Relaxed structures from a DFT study of the coincidence interface of C54 TiSi2(001) with N-terminated TiN(111)

They can include metastable forms and reference structures, such as a clean host or a free molecule. Learned potentials proposed many of the starting structures, and made any amorphous part.

A periodic cell (N76Si80Ti97), relaxed in r2SCAN with the first 59 atoms held:
253
Lattice="11.873 4.1324 0 2.3153 12.3972 0 0.2345 0.0124 21.0248" pbc="T T T"
Si 6.384 12.348 0.488
Si 3.893 8.52 0.584
Ti 8.843 11.004 0.603
Ti 3.92 11.207 0.567
Si 8.735 5.501 0.737
Si 1.604 1.84 0.815
Ti 4.077 2.898 0.788
Si 6.392 4.281 0.845
Si 4.018 5.734 0.787
Ti 6.509 6.998 0.76
Ti 11.197 7.108 0.809
Si 8.902 8.342 0.819
Si 6.301 9.82 0.834
Si 8.77 14.175 0.829
Ti 11.041 15.262 0.75
Si 11.41 4.544 0.891
Si 11.326 9.66 0.922
Si 11.127 12.054 0.883
Si 12.97 13.608 0.884
Si 1.762 4.226 1.02
Ti 1.6 7.007 0.962
Ti 5.11 10.427 18.942
Ti 6.681 12.847 18.909
Ti 1.513 0.639 18.983
Ti 5.979 2.877 19.002
Ti 3.102 3.053 19.031
Ti 10.534 5.026 19.027
Ti 7.616 5.262 18.975
Ti 4.733 5.464 19.01
Ti 12.098 7.407 19.01
Ti 9.21 7.651 18.978
Ti 6.356 7.856 18.966
Ti 3.435 8.077 18.966
Ti 10.799 10.035 19.04
Ti 7.928 10.238 19.01
Ti 9.538 12.677 19.043
Ti 11.206 15.053 19.028
Ti 1.791 5.681 19.077
Ti 2.23 10.663 19.069
Ti 12.423 12.433 19.076
N 4.486 2.087 20.051
N 1.609 2.26 20.107
N 10.602 6.675 20.075
N 7.726 6.929 20.057
N 1.984 7.333 20.089
N 6.452 9.472 20.129
N 6.113 4.529 20.167
N 3.703 9.65 20.242
N 10.833 11.763 20.212
N 7.948 11.984 20.23
N 5.291 12.108 20.164
N 9.711 14.342 20.22
N 9.004 4.4 20.288
N 12.093 9.033 20.317
N 9.258 9.31 20.276
N 12.606 14.183 20.328
N 14.264 16.41 20.267
N 4.814 7.095 20.649
N 3.217 4.712 20.681
Ti 2.779 9.037 2.827
Si 7.535 11.774 2.845
Ti 5.228 13.214 2.806
Ti 9.968 4.91 2.923
Ti 5.214 4.961 2.923
Si 5.184 7.681 2.933
Ti 7.569 9.043 2.887
Si 5.201 10.538 2.898
Si 2.74 11.731 2.898
Ti 9.914 13.164 2.875
Si 0.538 2.245 3.034
Si 5.26 2.206 3
Si 7.544 3.506 2.994
Si 2.876 3.56 3.017
Si 2.906 6.31 2.995
Si 7.661 6.338 2.998
Si 9.936 7.622 3.023
Si 9.96 10.402 2.976
Si 12.328 14.635 2.981
Ti 12.383 9.064 3.076
Si 12.263 11.747 3.131
Ti 5.18 9.085 5.038
Si 5.115 11.788 5.007
Ti 0.449 0.763 5.053
Si 2.872 2.145 5.052
Si 5.215 3.523 5.078
Si 9.934 3.513 5.148
Ti 2.831 4.936 5.113
Ti 7.601 4.91 5.129
Si 5.248 6.345 5.08
Si 9.991 6.296 5.116
Si 12.276 7.634 5.136
Si 2.775 7.699 5.08
Si 7.567 7.654 5.092
Ti 9.945 9.043 5.132
Si 2.867 10.455 5.083
Si 7.575 10.47 5.054
Si 9.878 11.773 5.074
Ti 7.543 13.165 5.058
Si 9.978 14.559 5.096
Si 12.346 10.456 5.18
Ti 12.297 13.207 5.152
Si 4.078 12.668 7.081
Si 4.02 1.471 7.201
Ti 6.404 2.831 7.24
Ti 1.67 2.871 7.207
Si 4.084 4.221 7.177
Si 1.583 5.546 7.247
Ti 3.998 7.002 7.232
Si 6.376 8.361 7.173
Si 3.882 9.602 7.18
Si 8.675 9.726 7.204
Ti 6.296 11.141 7.247
Si 8.753 12.517 7.233
Si 8.807 4.181 7.268
Si 6.341 5.543 7.25
Si 11.159 5.567 7.259
Ti 8.775 6.942 7.273
Si 1.675 8.355 7.301
Si 11.14 8.373 7.3
Ti 11.078 11.082 7.26
Si 11.045 13.779 7.323
Ti 13.521 15.19 7.322
Si 4.029 11.278 9.048
Si 3.828 5.441 9.23
Si 1.66 1.638 9.285
Ti 3.996 2.881 9.343
Ti 6.362 7.005 9.322
Si 6.436 9.578 9.277
Si 11.219 4.238 9.394
Ti 1.572 6.855 9.371
Ti 11.125 6.959 9.418
Si 8.6 8.4 9.35
Si 11.261 9.668 9.418
Ti 8.525 11.069 9.357
Si 1.587 4.207 9.528
Si 6.428 4.261 9.465
Si 8.8 5.438 9.453
Si 11.058 12.357 9.463
Si 6.362 12.632 9.454
Si 13.283 13.679 9.496
Si 8.592 13.832 9.462
Ti 11.085 15.19 9.453
Si 3.941 7.789 9.738
Si 9.589 9.602 11.12
Si 3.341 9.786 11.061
Si 8.041 6.874 11.164
Si 5.681 8.282 11.433
Ti 3.839 12.794 11.428
Ti 4.977 5.576 11.493
Ti 10.448 5.024 11.634
Si 6.694 11.196 11.629
Ti 9.55 12.567 11.609
Ti 6.013 2.901 11.661
Si 3.199 3.113 11.715
Si 1.752 5.791 11.748
Ti 12.436 12.492 11.658
Si 12.091 7.41 11.771
Si 11.243 15.083 11.902
N 1.677 2.416 12.535
N 3.162 4.784 12.515
N 6.432 9.536 12.525
N 11.894 4.123 12.744
N 4.949 7.209 12.735
N 12.352 8.994 12.68
N 8.001 11.875 12.748
N 5.297 12.036 12.656
N 4.429 2.258 12.781
N 6.111 4.538 12.784
N 10.765 6.719 12.806
N 1.899 7.262 12.808
N 9.415 9.301 12.808
N 3.518 9.707 12.803
N 10.947 11.739 12.783
N 12.471 14.135 12.841
N 9.747 14.344 12.771
N 9.031 4.222 12.853
N 7.823 6.922 12.858
Ti 7.869 8.603 13.932
Ti 3.7 11.404 13.911
Ti 3.048 1.353 13.955
Ti 7.482 3.635 14.041
Ti 9.183 5.967 13.997
Ti 6.269 6.178 13.992
Ti 3.35 6.469 13.984
Ti 10.725 8.36 14.023
Ti 4.936 8.802 14.008
Ti 2.061 9.014 13.996
Ti 12.24 10.791 14.048
Ti 9.463 10.992 13.995
Ti 8.143 13.605 13.958
Ti 4.623 3.857 14.093
Ti 1.759 4.048 14.134
Ti 12.061 5.727 14.07
Ti 6.57 11.215 14.097
Ti 10.996 13.373 14.107
Ti 12.8 15.761 14.054
N 1.537 0.665 15.245
N 9.237 7.65 15.234
N 6.36 7.869 15.219
N 3.447 8.073 15.247
N 7.959 10.236 15.241
N 5.061 10.455 15.241
N 5.991 2.87 15.258
N 3.12 3.068 15.26
N 10.541 5.033 15.269
N 7.651 5.258 15.265
N 4.733 5.501 15.253
N 1.849 5.698 15.261
N 12.134 7.437 15.266
N 10.824 10.027 15.286
N 2.222 10.655 15.269
N 12.434 12.421 15.285
N 9.539 12.649 15.282
N 6.689 12.877 15.266
N 11.213 15.047 15.306
Ti 4.487 2.167 16.482
Ti 1.629 2.365 16.51
Ti 9.03 4.306 16.525
Ti 6.117 4.54 16.54
Ti 3.25 4.76 16.539
Ti 10.644 6.704 16.505
Ti 7.735 6.918 16.468
Ti 4.854 7.118 16.468
Ti 1.966 7.31 16.543
Ti 12.232 9.086 16.537
Ti 9.342 9.321 16.488
Ti 6.462 9.506 16.505
Ti 3.58 9.727 16.491
Ti 8.079 11.913 16.475
Ti 5.167 12.122 16.473
Ti 9.69 14.322 16.527
Ti 14.206 16.464 16.523
Ti 10.953 11.689 16.572
Ti 12.578 14.071 16.556
N 2.997 1.413 17.724
N 6.216 6.188 17.75
N 7.833 8.578 17.726
N 4.962 8.771 17.717
N 6.578 11.174 17.694
N 8.187 13.6 17.728
N 7.513 3.583 17.76
N 4.607 3.813 17.769
N 1.739 4.025 17.779
N 12.013 5.738 17.754
N 9.132 5.976 17.753
N 3.342 6.397 17.792
N 10.724 8.385 17.759
N 2.073 8.995 17.783
N 12.329 10.755 17.812
N 9.429 10.987 17.788
N 3.706 11.375 17.764
N 11.059 13.379 17.794
N 12.718 15.741 17.788

A periodic cell (N76Si80Ti97), relaxed in r2SCAN with the first 59 atoms held:
253
Lattice="11.873 4.1324 0 2.3153 12.3972 0 0.2345 0.0124 21.0248" pbc="T T T"
Si 6.384 12.348 0.488
Si 3.893 8.52 0.584
Ti 8.843 11.004 0.603
Ti 3.92 11.207 0.567
Si 8.735 5.501 0.737
Si 1.604 1.84 0.815
Ti 4.077 2.898 0.788
Si 6.392 4.281 0.845
Si 4.018 5.734 0.787
Ti 6.509 6.998 0.76
Ti 11.197 7.108 0.809
Si 8.902 8.342 0.819
Si 6.301 9.82 0.834
Si 8.77 14.175 0.829
Ti 11.041 15.262 0.75
Si 11.41 4.544 0.891
Si 11.326 9.66 0.922
Si 11.127 12.054 0.883
Si 12.97 13.608 0.884
Si 1.762 4.226 1.02
Ti 1.6 7.007 0.962
Ti 5.11 10.427 18.942
Ti 6.681 12.847 18.909
Ti 1.513 0.639 18.983
Ti 5.979 2.877 19.002
Ti 3.102 3.053 19.031
Ti 10.534 5.026 19.027
Ti 7.616 5.262 18.975
Ti 4.733 5.464 19.01
Ti 12.098 7.407 19.01
Ti 9.21 7.651 18.978
Ti 6.356 7.856 18.966
Ti 3.435 8.077 18.966
Ti 10.799 10.035 19.04
Ti 7.928 10.238 19.01
Ti 9.538 12.677 19.043
Ti 11.206 15.053 19.028
Ti 1.791 5.681 19.077
Ti 2.23 10.663 19.069
Ti 12.423 12.433 19.076
N 4.486 2.087 20.051
N 1.609 2.26 20.107
N 10.602 6.675 20.075
N 7.726 6.929 20.057
N 1.984 7.333 20.089
N 6.452 9.472 20.129
N 6.113 4.529 20.167
N 3.703 9.65 20.242
N 10.833 11.763 20.212
N 7.948 11.984 20.23
N 5.291 12.108 20.164
N 9.711 14.342 20.22
N 9.004 4.4 20.288
N 12.093 9.033 20.317
N 9.258 9.31 20.276
N 12.606 14.183 20.328
N 14.264 16.41 20.267
N 4.814 7.095 20.649
N 3.217 4.712 20.681
Ti 2.785 9.026 2.833
Si 7.547 11.772 2.818
Ti 5.235 13.219 2.8
Ti 9.975 4.909 2.915
Ti 5.218 4.962 2.921
Si 5.186 7.675 2.935
Ti 7.575 9.025 2.857
Si 5.196 10.54 2.897
Si 2.759 11.743 2.908
Ti 9.926 13.161 2.86
Si 5.258 2.223 3.001
Si 7.55 3.504 2.977
Si 2.878 3.554 3.03
Si 2.906 6.304 3.005
Si 7.672 6.334 2.988
Si 9.942 7.607 3.02
Si 9.963 10.395 2.962
Si 12.331 14.635 2.974
Si 0.547 2.227 3.06
Ti 12.385 9.045 3.09
Si 12.275 11.725 3.135
Ti 5.222 9.075 5.029
Si 7.641 10.44 4.967
Si 5.122 11.824 4.991
Ti 7.559 13.156 5.025
Ti 0.476 0.746 5.097
Si 2.868 2.156 5.082
Si 5.196 3.534 5.086
Si 9.942 3.524 5.123
Ti 2.859 4.933 5.135
Ti 7.613 4.9 5.101
Si 5.27 6.349 5.097
Si 10.025 6.292 5.12
Si 7.594 7.646 5.074
Si 2.815 7.671 5.106
Ti 10.013 9.029 5.111
Si 2.872 10.428 5.061
Si 9.931 11.774 5.056
Ti 12.329 13.197 5.134
Si 9.992 14.548 5.062
Si 12.341 7.614 5.196
Si 12.403 10.44 5.2
Si 8.715 9.72 7.132
Ti 6.385 11.104 7.055
Si 4.028 1.429 7.166
Ti 6.428 2.8 7.177
Si 4.105 4.228 7.236
Si 8.811 4.184 7.246
Si 6.363 5.522 7.229
Si 6.449 8.376 7.172
Si 3.978 9.682 7.173
Si 4.062 12.518 7.228
Si 8.77 12.514 7.173
Ti 13.51 15.195 7.24
Ti 1.691 2.818 7.335
Si 1.638 5.533 7.312
Si 11.153 5.568 7.267
Ti 8.786 6.939 7.265
Ti 4.041 6.964 7.309
Si 1.694 8.349 7.282
Si 11.176 8.379 7.323
Ti 11.112 11.079 7.256
Si 11.066 13.781 7.296
Si 6.399 9.779 9.241
Ti 8.728 11.068 9.25
Si 6.379 12.45 9.237
Ti 4.005 2.822 9.333
Si 6.437 4.162 9.349
Si 11.227 4.214 9.328
Ti 6.429 7.001 9.307
Si 8.618 8.436 9.293
Ti 4.063 11.073 9.298
Si 8.763 5.45 9.443
Ti 1.71 6.929 9.403
Ti 11.134 6.977 9.413
Si 11.119 12.388 9.431
Si 8.607 13.836 9.421
Ti 11.081 15.192 9.425
Si 1.688 4.237 9.532
Si 4.14 5.51 9.488
Si 4.209 8.37 9.475
Si 11.311 9.716 9.454
Si 13.345 13.811 9.451
Si 1.78 1.343 9.556
Si 3.159 9.618 11.148
Si 9.549 9.63 11.114
Si 8.104 6.941 11.153
Si 5.754 8.139 11.478
Ti 6.668 11.18 11.474
Si 3.829 12.192 11.511
Ti 5.98 2.876 11.619
Ti 10.448 5.055 11.592
Ti 12.46 12.527 11.631
Ti 9.527 12.554 11.569
Si 3.141 3.04 11.711
Si 1.746 5.829 11.743
Si 4.743 5.563 11.756
Si 12.131 7.439 11.784
Si 11.238 15.094 11.875
N 3.216 4.828 12.538
N 11.993 4.149 12.638
N 5.964 4.609 12.645
N 6.366 9.424 12.552
N 1.679 2.549 12.673
N 4.882 7.087 12.682
N 12.367 9.036 12.674
N 5.16 12.112 12.683
N 9.728 14.367 12.739
N 4.41 2.254 12.768
N 9.039 4.238 12.811
N 10.775 6.732 12.775
N 7.803 6.906 12.845
N 1.896 7.271 12.842
N 9.402 9.306 12.803
N 10.94 11.752 12.77
N 8.024 11.917 12.759
N 12.466 14.155 12.837
N 3.513 9.681 12.859
Ti 7.859 8.592 13.934
Ti 8.138 13.606 13.948
Ti 3.029 1.389 13.981
Ti 7.494 3.645 14.028
Ti 12.059 5.724 14.046
Ti 9.195 5.971 13.966
Ti 6.285 6.163 14.027
Ti 10.712 8.363 14.012
Ti 4.924 8.804 14.01
Ti 2.027 9.005 14.013
Ti 12.213 10.81 14.032
Ti 9.445 11.004 13.984
Ti 6.564 11.2 14.036
Ti 3.669 11.385 14.028
Ti 4.62 3.839 14.113
Ti 3.287 6.482 14.076
Ti 10.976 13.39 14.079
Ti 12.768 15.745 14.067
Ti 1.741 4.056 14.154
N 5.993 2.875 15.246
N 9.233 7.649 15.227
N 6.348 7.86 15.207
N 7.945 10.24 15.224
N 5.062 10.444 15.24
N 6.677 12.868 15.247
N 1.525 0.672 15.257
N 3.112 3.077 15.272
N 10.537 5.038 15.255
N 7.65 5.258 15.256
N 4.724 5.497 15.26
N 1.823 5.716 15.29
N 12.127 7.443 15.263
N 3.432 8.08 15.272
N 10.81 10.032 15.28
N 2.198 10.659 15.289
N 12.41 12.429 15.288
N 9.532 12.653 15.27
N 11.199 15.06 15.287
Ti 4.487 2.164 16.483
Ti 1.621 2.359 16.506
Ti 11.877 4.08 16.537
Ti 9.014 4.323 16.497
Ti 6.106 4.537 16.544
Ti 3.245 4.755 16.547
Ti 10.639 6.709 16.494
Ti 7.726 6.913 16.453
Ti 4.853 7.113 16.481
Ti 12.23 9.099 16.545
Ti 9.331 9.326 16.486
Ti 6.449 9.502 16.483
Ti 3.564 9.723 16.49
Ti 8.067 11.915 16.462
Ti 5.167 12.116 16.468
Ti 12.573 14.084 16.544
Ti 9.683 14.329 16.512
Ti 1.955 7.318 16.565
Ti 10.941 11.695 16.571
N 2.995 1.41 17.721
N 6.217 6.186 17.748
N 7.827 8.577 17.719
N 4.958 8.772 17.717
N 6.576 11.17 17.688
N 8.188 13.599 17.724
N 7.512 3.585 17.755
N 4.606 3.811 17.775
N 1.734 4.024 17.78
N 12.007 5.744 17.756
N 9.131 5.978 17.751
N 3.337 6.395 17.797
N 10.716 8.387 17.755
N 2.063 9.004 17.791
N 12.319 10.759 17.818
N 9.423 10.987 17.786
N 3.703 11.376 17.761
N 11.054 13.384 17.791
N 12.707 15.748 17.785

A periodic cell (N76Si80Ti97), relaxed in r2SCAN with the first 59 atoms held:
253
Lattice="11.873 4.1324 0 2.3153 12.3972 0 0.2345 0.0124 21.0248" pbc="T T T"
Si 6.384 12.348 0.488
Si 3.893 8.52 0.584
Ti 8.843 11.004 0.603
Ti 3.92 11.207 0.567
Si 8.735 5.501 0.737
Si 1.604 1.84 0.815
Ti 4.077 2.898 0.788
Si 6.392 4.281 0.845
Si 4.018 5.734 0.787
Ti 6.509 6.998 0.76
Ti 11.197 7.108 0.809
Si 8.902 8.342 0.819
Si 6.301 9.82 0.834
Si 8.77 14.175 0.829
Ti 11.041 15.262 0.75
Si 11.41 4.544 0.891
Si 11.326 9.66 0.922
Si 11.127 12.054 0.883
Si 12.97 13.608 0.884
Si 1.762 4.226 1.02
Ti 1.6 7.007 0.962
Ti 5.11 10.427 18.942
Ti 6.681 12.847 18.909
Ti 1.513 0.639 18.983
Ti 5.979 2.877 19.002
Ti 3.102 3.053 19.031
Ti 10.534 5.026 19.027
Ti 7.616 5.262 18.975
Ti 4.733 5.464 19.01
Ti 12.098 7.407 19.01
Ti 9.21 7.651 18.978
Ti 6.356 7.856 18.966
Ti 3.435 8.077 18.966
Ti 10.799 10.035 19.04
Ti 7.928 10.238 19.01
Ti 9.538 12.677 19.043
Ti 11.206 15.053 19.028
Ti 1.791 5.681 19.077
Ti 2.23 10.663 19.069
Ti 12.423 12.433 19.076
N 4.486 2.087 20.051
N 1.609 2.26 20.107
N 10.602 6.675 20.075
N 7.726 6.929 20.057
N 1.984 7.333 20.089
N 6.452 9.472 20.129
N 6.113 4.529 20.167
N 3.703 9.65 20.242
N 10.833 11.763 20.212
N 7.948 11.984 20.23
N 5.291 12.108 20.164
N 9.711 14.342 20.22
N 9.004 4.4 20.288
N 12.093 9.033 20.317
N 9.258 9.31 20.276
N 12.606 14.183 20.328
N 14.264 16.41 20.267
N 4.814 7.095 20.649
N 3.217 4.712 20.681
Ti 2.782 9.036 2.826
Si 7.543 11.782 2.831
Ti 5.232 13.225 2.814
Ti 9.969 4.915 2.915
Ti 5.215 4.959 2.925
Si 5.183 7.68 2.925
Ti 7.573 9.034 2.863
Si 5.197 10.551 2.901
Si 2.755 11.753 2.91
Ti 9.922 13.169 2.87
Si 5.261 2.22 3.01
Si 7.542 3.509 2.988
Si 2.872 3.551 3.033
Si 2.902 6.304 2.999
Si 7.668 6.336 2.99
Si 9.94 7.614 3.021
Si 9.961 10.403 2.966
Si 12.328 14.642 2.974
Si 0.545 2.233 3.063
Ti 12.381 9.05 3.089
Si 12.271 11.732 3.133
Ti 5.196 9.081 5.018
Si 7.609 10.452 4.986
Si 5.112 11.825 5.01
Ti 0.466 0.758 5.104
Si 2.865 2.161 5.108
Si 5.191 3.53 5.097
Si 9.924 3.534 5.124
Ti 2.843 4.938 5.132
Ti 7.592 4.914 5.117
Si 10.01 6.298 5.117
Si 5.256 6.351 5.082
Si 2.788 7.692 5.077
Si 7.57 7.655 5.075
Ti 9.986 9.037 5.112
Si 2.852 10.444 5.056
Si 9.905 11.781 5.064
Ti 7.541 13.163 5.054
Ti 12.301 13.208 5.133
Si 9.968 14.564 5.092
Si 12.326 7.623 5.197
Si 12.381 10.445 5.194
Si 8.697 9.743 7.142
Ti 6.376 11.133 7.106
Si 4.012 1.434 7.221
Ti 6.402 2.83 7.238
Si 4.067 4.23 7.228
Si 8.8 4.191 7.249
Si 6.337 5.549 7.247
Ti 4.011 7.016 7.231
Si 6.423 8.391 7.162
Si 3.954 9.712 7.161
Ti 11.1 11.097 7.247
Si 4.047 12.533 7.235
Si 8.773 12.53 7.211
Ti 13.491 15.217 7.243
Ti 1.666 2.825 7.347
Si 1.611 5.544 7.298
Si 11.143 5.593 7.274
Ti 8.768 6.945 7.254
Si 1.681 8.369 7.269
Si 11.145 8.383 7.311
Si 11.05 13.79 7.311
Si 8.535 8.422 9.241
Si 6.318 9.768 9.209
Si 11.192 4.248 9.322
Si 3.916 5.549 9.275
Ti 6.35 7.007 9.311
Ti 8.691 11.032 9.308
Ti 3.989 11.09 9.297
Ti 3.979 2.868 9.367
Si 8.761 5.45 9.43
Ti 1.668 6.939 9.391
Ti 11.077 7.021 9.429
Si 11.304 9.746 9.422
Si 6.339 12.43 9.369
Si 11.105 12.389 9.439
Si 8.57 13.812 9.444
Ti 11.063 15.2 9.436
Si 6.422 4.264 9.469
Si 4.141 8.411 9.454
Si 13.344 13.818 9.455
Si 1.818 1.323 9.581
Si 1.609 4.218 9.567
Si 8.072 6.926 11.14
Si 9.624 9.396 11.067
Si 3.149 9.648 11.171
Si 5.706 8.153 11.44
Si 7.269 10.834 11.396
Ti 4.963 5.486 11.536
Ti 6.008 2.867 11.642
Ti 10.453 5.046 11.605
Si 3.835 12.202 11.563
Ti 12.474 12.519 11.634
Ti 9.588 12.575 11.583
Si 3.15 3.08 11.741
Si 1.786 5.793 11.74
Si 12.13 7.442 11.796
Si 11.249 15.086 11.882
N 6.488 9.497 12.405
N 3.177 4.783 12.543
N 1.666 2.529 12.685
N 11.971 4.144 12.661
N 4.941 7.17 12.725
N 12.357 9.04 12.688
N 8.012 11.856 12.701
N 4.411 2.245 12.781
N 9.057 4.224 12.828
N 6.122 4.509 12.792
N 10.776 6.72 12.784
N 7.824 6.909 12.837
N 1.919 7.261 12.82
N 9.424 9.291 12.791
N 10.959 11.741 12.777
N 5.076 12.159 12.805
N 12.478 14.145 12.848
N 9.75 14.331 12.762
N 3.525 9.697 12.873
Ti 7.882 8.595 13.94
Ti 6.513 11.234 13.949
Ti 8.13 13.58 13.937
Ti 3.016 1.387 13.98
Ti 7.484 3.623 14.03
Ti 9.192 5.961 13.973
Ti 6.29 6.165 14
Ti 3.357 6.472 13.989
Ti 10.725 8.36 14.019
Ti 4.934 8.796 14.002
Ti 2.041 8.985 14.016
Ti 12.24 10.792 14.027
Ti 9.468 10.979 13.983
Ti 4.628 3.851 14.094
Ti 1.761 4.063 14.147
Ti 12.054 5.731 14.064
Ti 3.656 11.38 14.058
Ti 11 13.363 14.093
Ti 12.76 15.726 14.089
N 5.991 2.857 15.248
N 9.238 7.645 15.229
N 6.363 7.863 15.21
N 7.939 10.244 15.195
N 5.073 10.453 15.234
N 6.672 12.863 15.229
N 1.516 0.679 15.277
N 3.118 3.082 15.275
N 10.537 5.032 15.262
N 7.654 5.25 15.259
N 4.738 5.496 15.255
N 1.849 5.717 15.28
N 12.134 7.443 15.268
N 3.456 8.074 15.256
N 10.82 10.027 15.278
N 2.196 10.647 15.304
N 12.426 12.417 15.291
N 9.532 12.644 15.264
N 11.207 15.042 15.303
Ti 8.062 11.902 16.443
Ti 4.487 2.163 16.481
Ti 1.623 2.369 16.52
Ti 9.028 4.313 16.515
Ti 6.117 4.532 16.543
Ti 3.249 4.759 16.547
Ti 10.636 6.706 16.497
Ti 7.733 6.917 16.46
Ti 4.862 7.115 16.472
Ti 12.224 9.097 16.541
Ti 9.334 9.323 16.485
Ti 6.458 9.513 16.478
Ti 3.574 9.732 16.495
Ti 5.174 12.12 16.465
Ti 9.692 14.319 16.517
Ti 11.873 4.079 16.552
Ti 1.964 7.313 16.556
Ti 10.944 11.69 16.564
Ti 12.584 14.077 16.552
N 2.997 1.413 17.724
N 6.22 6.184 17.748
N 7.827 8.58 17.716
N 4.963 8.772 17.713
N 6.578 11.173 17.688
N 8.189 13.595 17.718
N 7.513 3.579 17.757
N 4.608 3.809 17.77
N 1.736 4.03 17.781
N 12.008 5.746 17.759
N 9.129 5.977 17.753
N 3.344 6.399 17.794
N 10.717 8.387 17.756
N 2.071 8.997 17.792
N 12.325 10.758 17.813
N 9.425 10.987 17.781
N 3.706 11.377 17.764
N 11.056 13.377 17.795
N 12.71 15.741 17.794
